Relaxed structures: P63/mmc Er(10-10) on P63/mmc Al5C3N(0001)

5 cells of Er(10-10) on 10 of Al5C3N(0001), with [2-42-3] along [5-4-10]; the film is strained by −0.3% and −2.6% in the plane and +1.0% along its normal. The learned potential PET-MAD placed the film on the substrate, for up to three pairs of terminations. DFT then relaxed up to 6 Å on each side of the interface, with the rest of the substrate held and the rest of the film rigid, and the same atoms of each slab alone.

The interface (Al100C60Er40N20), relaxed in r2SCAN+rVV10:
220
Lattice="-1.6611 8.6315 0 -9.9668 -5.7543 0 0 0 44.8" pbc="T T F"
N -8.303 -2.88 6.558
N -9.965 -0.003 6.558
N -6.642 -0.003 6.558
N -3.32 -0.003 6.558
N -11.626 2.874 6.558
N -8.303 2.874 6.558
N -4.981 2.874 6.558
N -1.659 2.874 6.558
N -6.642 5.751 6.558
N -3.32 5.751 6.558
Al -9.965 -1.921 6.697
Al -6.643 -1.921 6.697
Al -8.304 0.956 6.697
Al -4.982 0.956 6.697
Al -1.66 0.956 6.697
Al -9.965 3.833 6.697
Al -6.643 3.833 6.697
Al -3.321 3.833 6.697
Al -4.982 6.71 6.697
Al -1.66 6.71 6.697
Al -8.304 -2.881 8.588
Al -9.965 -0.004 8.588
Al -6.643 -0.004 8.588
Al -3.321 -0.004 8.588
Al -8.304 2.873 8.588
Al -4.982 2.873 8.588
Al -1.66 2.873 8.588
Al -6.643 5.751 8.588
Al -3.321 5.75 8.588
Al -1.66 8.628 8.588
C -9.965 -1.922 8.909
C -6.642 -1.922 8.909
C -8.304 0.955 8.909
C -4.981 0.955 8.909
C -1.659 0.955 8.909
C -9.965 3.833 8.909
C -6.642 3.833 8.909
C -3.32 3.833 8.909
C -4.981 6.71 8.909
C -1.659 6.71 8.909
Al -8.305 -4.795 10.82
Al -9.966 -1.918 10.82
Al -6.644 -1.918 10.82
Al -3.322 -1.918 10.82
Al -8.305 0.959 10.82
Al -4.983 0.959 10.82
Al -1.661 0.959 10.82
Al -6.644 3.836 10.82
Al -3.322 3.836 10.82
Al -1.661 6.714 10.82
C -8.306 -2.877 11.81
C -4.983 -2.877 11.81
C -9.967 0 11.81
C -6.645 0 11.81
C -3.322 0 11.81
C 0 0 11.81
C -8.306 2.877 11.81
C -4.983 2.877 11.81
C -1.661 2.877 11.81
C -3.322 5.754 11.81
Al -9.967 -3.836 12.802
Al -6.645 -3.836 12.802
Al -8.306 -0.959 12.802
Al -4.983 -0.959 12.802
Al -1.661 -0.959 12.802
Al -9.967 1.918 12.802
Al -6.645 1.918 12.802
Al -3.322 1.918 12.802
Al -4.983 4.795 12.802
Al -1.661 4.795 12.802
C -9.967 -3.836 14.717
C -6.645 -3.836 14.717
C -8.306 -0.959 14.717
C -4.983 -0.959 14.717
C -1.661 -0.959 14.717
C -9.967 1.918 14.717
C -6.645 1.918 14.717
C -3.322 1.918 14.717
C -4.983 4.795 14.717
C -1.661 4.795 14.717
Al -8.306 -2.877 15.009
Al -4.983 -2.877 15.009
Al -9.967 0 15.009
Al -6.645 0 15.009
Al -3.322 0 15.009
Al 0 0 15.009
Al -8.306 2.877 15.009
Al -4.983 2.877 15.009
Al -1.661 2.877 15.009
Al -3.322 5.754 15.009
Al -9.967 -3.836 17
Al -6.645 -3.836 17
N -8.306 -2.877 17
N -4.983 -2.877 17
Al -8.306 -0.959 17
Al -4.983 -0.959 17
Al -1.661 -0.959 17
N -9.967 0 17
N -6.645 0 17
N -3.322 0 17
N 0 0 17
Al -9.967 1.918 17
Al -6.645 1.918 17
Al -3.322 1.918 17
N -8.306 2.877 17
N -4.983 2.877 17
N -1.661 2.877 17
Al -4.983 4.795 17
Al -1.661 4.795 17
N -3.322 5.754 17
Al -8.306 -2.877 18.99
Al -4.983 -2.877 18.99
Al -9.967 0 18.99
Al -6.645 0 18.99
Al -3.322 0 18.99
Al 0 0 18.99
Al -8.306 2.877 18.99
Al -4.983 2.877 18.99
Al -1.661 2.877 18.99
Al -3.322 5.754 18.99
C -9.967 -3.836 19.282
C -6.645 -3.836 19.282
C -8.306 -0.959 19.282
C -4.983 -0.959 19.282
C -1.661 -0.959 19.282
C -9.967 1.918 19.282
C -6.645 1.918 19.282
C -3.322 1.918 19.282
C -4.983 4.795 19.282
C -1.661 4.795 19.282
Al -9.98 -3.879 21.203
Al -6.605 -3.787 21.183
Al -8.299 -0.965 21.217
Al -5.01 -0.963 21.203
Al -1.708 -0.937 21.194
Al -9.963 1.895 21.225
Al -6.638 1.945 21.198
Al -3.364 1.934 21.186
Al -4.99 4.767 21.201
Al -1.673 4.754 21.192
C -8.289 -2.879 22.172
C -5.006 -2.875 22.198
C -6.652 0.004 22.213
C -3.353 0.001 22.162
C -8.276 2.877 22.169
C -4.99 2.886 22.208
C -1.682 2.866 22.18
C -3.357 5.722 22.161
C -9.995 -0.028 22.254
C -0.036 -0.003 22.269
Al -9.798 3.9 23.135
Al -1.797 6.636 23.117
Al -9.954 -2.034 23.177
Al -5.001 0.93 23.19
Al -8.214 1.004 23.233
Al -1.816 1.027 23.182
Al -3.307 3.847 23.234
Al -6.686 3.852 23.237
Al -5.016 6.664 23.171
Al -6.659 -1.884 23.301
Al -9.923 -5.699 24.744
Al -10.058 -0.013 24.94
C -9.936 3.811 25.032
C -9.951 -1.92 25.109
C -1.657 0.94 25.136
C -4.921 0.954 25.114
C -5.013 6.647 25.067
C -1.737 6.763 25.063
C -8.362 0.908 25.156
Al -4.991 2.859 25.225
C -6.666 3.806 25.19
C -3.31 3.801 25.187
C -6.681 -1.911 25.256
Al -3.31 -0.116 25.333
Al -8.354 -2.95 25.52
Al -4.991 -2.878 25.489
Al -1.607 2.905 25.514
Al -8.35 2.832 25.638
Al -3.389 5.74 25.587
Al -6.601 0.057 25.657
Er -2.325 8.012 27.306
Er -3.369 1.743 27.432
Er -9.044 0.454 27.522
Er -6.741 -2.075 27.748
Er -6.271 3.836 27.681
Er -3.571 -1.65 28.103
Er -10.031 -2.9 28.337
Er -2.708 4.787 28.449
Er -9.255 3.461 28.735
Er -6.21 0.875 28.84
Er -1.926 0.655 30.35
Er -10.93 1.177 30.465
Er -8.297 -1.089 30.626
Er -4.535 3.019 30.613
Er -7.204 5.271 30.658
Er -4.039 6.145 31.525
Er -8.797 -4.251 31.615
Er -5.058 -0.221 31.634
Er -7.773 2.088 31.569
Er -1.443 3.797 31.603
Er -6.924 -2.223 33.642
Er -9.582 0.079 33.642
Er -3.269 1.805 33.642
Er -5.927 4.107 33.642
Er -2.272 8.135 33.642
Er -10.08 -3.086 34.775
Er -3.768 -1.36 34.775
Er -6.426 0.942 34.775
Er -9.083 3.244 34.775
Er -2.771 4.97 34.775
Er -8.255 -1.07 36.745
Er -1.942 0.656 36.745
Er -10.912 1.232 36.745
Er -4.6 2.958 36.745
Er -7.258 5.26 36.745
Er -8.747 -4.235 37.926
Er -5.093 -0.207 37.926
Er -7.751 2.095 37.926
Er -1.438 3.821 37.926
Er -4.096 6.123 37.926

The strained slab of P63/mmc Er(10-10) alone (Er40), relaxed in r2SCAN+rVV10:
40
Lattice="-1.6611 8.6315 0 -9.9668 -5.7543 0 0 0 24" pbc="T T F"
Er -7.035 -2.276 6.91
Er -9.692 0.027 6.91
Er -3.379 1.754 6.91
Er -6.038 4.054 6.91
Er -2.382 8.084 6.91
Er -10.191 -3.137 8.057
Er -3.878 -1.411 8.055
Er -6.536 0.89 8.056
Er -9.194 3.192 8.057
Er -2.882 4.919 8.056
Er -8.363 -1.124 9.898
Er -2.051 0.602 9.898
Er -11.021 1.177 9.898
Er -4.709 2.904 9.897
Er -7.366 5.206 9.898
Er -8.862 -4.289 11.013
Er -5.207 -0.261 11.013
Er -7.865 2.041 11.013
Er -1.553 3.767 11.013
Er -4.211 6.069 11.013
Er -7.036 -2.273 13.076
Er -9.694 0.028 13.076
Er -3.382 1.755 13.076
Er -6.04 4.056 13.076
Er -2.385 8.084 13.076
Er -10.193 -3.136 14.208
Er -3.88 -1.41 14.208
Er -6.538 0.892 14.208
Er -9.196 3.193 14.208
Er -2.884 4.92 14.208
Er -8.367 -1.12 16.179
Er -2.055 0.606 16.179
Er -11.025 1.181 16.179
Er -4.713 2.908 16.179
Er -7.37 5.209 16.179
Er -8.86 -4.285 17.36
Er -5.205 -0.257 17.36
Er -7.863 2.045 17.36
Er -1.551 3.771 17.36
Er -4.209 6.073 17.36

The interface (Al100C60Er40N20), relaxed in r2SCAN+rVV10:
220
Lattice="-1.6611 8.6315 0 -9.9668 -5.7543 0 0 0 46.08" pbc="T T F"
Al -8.306 -2.878 7.077
Al -4.984 -2.878 7.077
Al -9.967 -0.001 7.077
Al -6.645 -0.001 7.077
Al -3.323 -0.001 7.077
Al -0.001 -0.001 7.077
Al -8.306 2.876 7.077
Al -4.984 2.876 7.077
Al -1.662 2.876 7.077
Al -3.323 5.753 7.077
C -9.967 -3.837 7.32
C -6.645 -3.837 7.32
C -8.306 -0.96 7.32
C -4.984 -0.96 7.32
C -1.662 -0.96 7.32
C -9.967 1.917 7.32
C -6.645 1.917 7.32
C -3.323 1.917 7.32
C -4.984 4.794 7.32
C -1.662 4.794 7.32
Al -9.963 -3.839 9.262
Al -8.302 -0.961 9.262
Al -4.98 -0.961 9.262
Al -9.963 1.916 9.262
Al -6.641 1.916 9.262
Al -3.319 1.916 9.262
Al -8.302 4.793 9.262
Al -4.98 4.793 9.262
Al -1.658 4.793 9.262
Al -3.319 7.67 9.262
C -8.305 -2.879 10.269
C -9.966 -0.002 10.269
C -6.644 -0.002 10.269
C -3.322 -0.002 10.269
C -8.305 2.875 10.269
C -4.983 2.875 10.269
C -1.66 2.875 10.269
C -6.644 5.753 10.269
C -3.322 5.753 10.269
C -1.66 8.63 10.269
Al -9.966 -1.919 11.253
Al -6.644 -1.919 11.253
Al -8.305 0.958 11.253
Al -4.983 0.958 11.253
Al -1.661 0.958 11.253
Al -9.966 3.835 11.253
Al -6.644 3.835 11.253
Al -3.322 3.835 11.253
Al -4.983 6.712 11.253
Al -1.661 6.712 11.253
C -8.306 -4.795 13.167
C -9.967 -1.918 13.167
C -6.644 -1.918 13.167
C -3.322 -1.918 13.167
C -8.306 0.959 13.167
C -4.983 0.959 13.167
C -1.661 0.959 13.167
C -6.644 3.836 13.167
C -3.322 3.836 13.167
C -1.661 6.713 13.167
Al -8.306 -2.877 13.459
Al -4.983 -2.877 13.459
Al -9.967 0 13.459
Al -6.645 0 13.459
Al -3.322 0 13.459
Al 0 0 13.459
Al -8.306 2.877 13.459
Al -4.983 2.877 13.459
Al -1.661 2.877 13.459
Al -3.322 5.754 13.459
Al -8.306 -4.795 15.449
N -8.306 -2.877 15.449
N -4.983 -2.877 15.449
Al -9.967 -1.918 15.449
Al -6.644 -1.918 15.449
Al -3.322 -1.918 15.449
N -9.967 0 15.449
N -6.645 0 15.449
N -3.322 0 15.449
N 0 0 15.449
Al -8.306 0.959 15.449
Al -4.983 0.959 15.449
Al -1.661 0.959 15.449
N -8.306 2.877 15.449
N -4.983 2.877 15.449
N -1.661 2.877 15.449
Al -6.644 3.836 15.449
Al -3.322 3.836 15.449
N -3.322 5.754 15.449
Al -1.661 6.713 15.449
Al -8.306 -2.877 17.44
Al -4.983 -2.877 17.44
Al -9.967 0 17.44
Al -6.645 0 17.44
Al -3.322 0 17.44
Al 0 0 17.44
Al -8.306 2.877 17.44
Al -4.983 2.877 17.44
Al -1.661 2.877 17.44
Al -3.322 5.754 17.44
C -8.306 -4.795 17.732
C -9.967 -1.918 17.732
C -6.644 -1.918 17.732
C -3.322 -1.918 17.732
C -8.306 0.959 17.732
C -4.983 0.959 17.732
C -1.661 0.959 17.732
C -6.644 3.836 17.732
C -3.322 3.836 17.732
C -1.661 6.713 17.732
Al -8.306 -4.795 19.647
Al -9.967 -1.918 19.647
Al -6.644 -1.918 19.647
Al -3.322 -1.918 19.647
Al -8.306 0.959 19.647
Al -4.983 0.959 19.647
Al -1.661 0.959 19.647
Al -6.644 3.836 19.647
Al -3.322 3.836 19.647
Al -1.661 6.713 19.647
C -8.306 -2.877 20.639
C -4.983 -2.877 20.639
C -9.967 0 20.639
C -6.645 0 20.639
C -3.322 0 20.639
C 0 0 20.639
C -8.306 2.877 20.639
C -4.983 2.877 20.639
C -1.661 2.877 20.639
C -3.322 5.754 20.639
Al -9.991 -3.833 21.625
Al -4.989 -0.933 21.632
Al -6.64 1.92 21.561
Al -8.324 4.771 21.633
Al -4.974 4.798 21.639
Al -1.65 4.772 21.6
Al -8.313 -0.952 21.657
Al -9.977 1.902 21.679
Al -3.313 1.954 21.672
Al -3.295 7.665 21.657
C -6.633 1.918 23.416
C -9.991 -3.836 23.516
C -1.651 4.754 23.471
C -8.299 -0.956 23.589
C -4.983 -0.932 23.567
C -9.969 1.889 23.627
C -3.339 1.954 23.614
C -8.323 4.761 23.562
C -4.998 4.82 23.572
C -3.29 7.666 23.592
Al -5.026 -2.846 23.8
Al -3.294 0.007 23.834
Al -9.953 -5.694 23.943
Al -8.364 -2.916 23.869
Al -10.04 -0.064 23.928
Al -6.632 0.09 23.885
Al -8.236 2.799 23.877
Al -5.074 2.866 23.888
Al -3.229 5.713 23.893
Al -1.607 2.913 24.006
Al -8.234 -0.986 25.628
Al -8.319 4.719 25.635
Al -5.008 4.88 25.597
Al -4.951 -0.894 25.744
Al -9.903 1.889 25.729
Al -3.397 1.918 25.664
Al -3.344 7.645 25.745
N -8.229 -2.862 25.911
N -6.627 0.002 25.921
N -3.304 0.018 25.894
N -8.284 2.855 25.893
N -3.352 5.744 25.888
N -5.048 -2.848 25.95
N -9.895 -0.045 26.025
N -11.601 2.818 26.008
N -1.732 2.821 26.03
N -5.017 2.971 26.001
Al -9.871 -3.788 26.365
Al -6.707 1.895 26.473
Al -1.756 4.78 26.519
Er -6.185 -2.319 28.126
Er -9.377 -0.109 28.334
Er -11.554 2.557 28.32
Er -5.138 3.736 28.329
Er -2.075 2.311 28.38
Er -3.14 -1.145 29.102
Er -8.322 3.068 29.074
Er -5.876 0.748 29.343
Er -9.149 -3.175 29.475
Er -2.285 5.196 29.635
Er -6.533 5.229 31.131
Er -7.585 -1.076 31.333
Er -3.922 2.804 31.317
Er -1.268 0.58 31.359
Er -10.167 1.291 31.366
Er -7.051 2.095 32.329
Er -0.775 3.779 32.321
Er -8.024 -4.247 32.383
Er -4.47 -0.289 32.375
Er -3.467 6.079 32.418
Er -6.244 -2.268 34.408
Er -8.901 0.033 34.408
Er -2.589 1.76 34.408
Er -5.247 4.061 34.408
Er -1.592 8.09 34.408
Er -9.4 -3.131 35.541
Er -3.088 -1.405 35.541
Er -5.745 0.897 35.541
Er -8.403 3.198 35.541
Er -2.091 4.925 35.541
Er -7.575 -1.115 37.511
Er -1.262 0.611 37.511
Er -10.232 1.186 37.511
Er -3.92 2.913 37.511
Er -6.578 5.215 37.511
Er -8.067 -4.28 38.693
Er -4.413 -0.252 38.693
Er -7.071 2.05 38.693
Er -0.758 3.776 38.693
Er -3.416 6.078 38.693
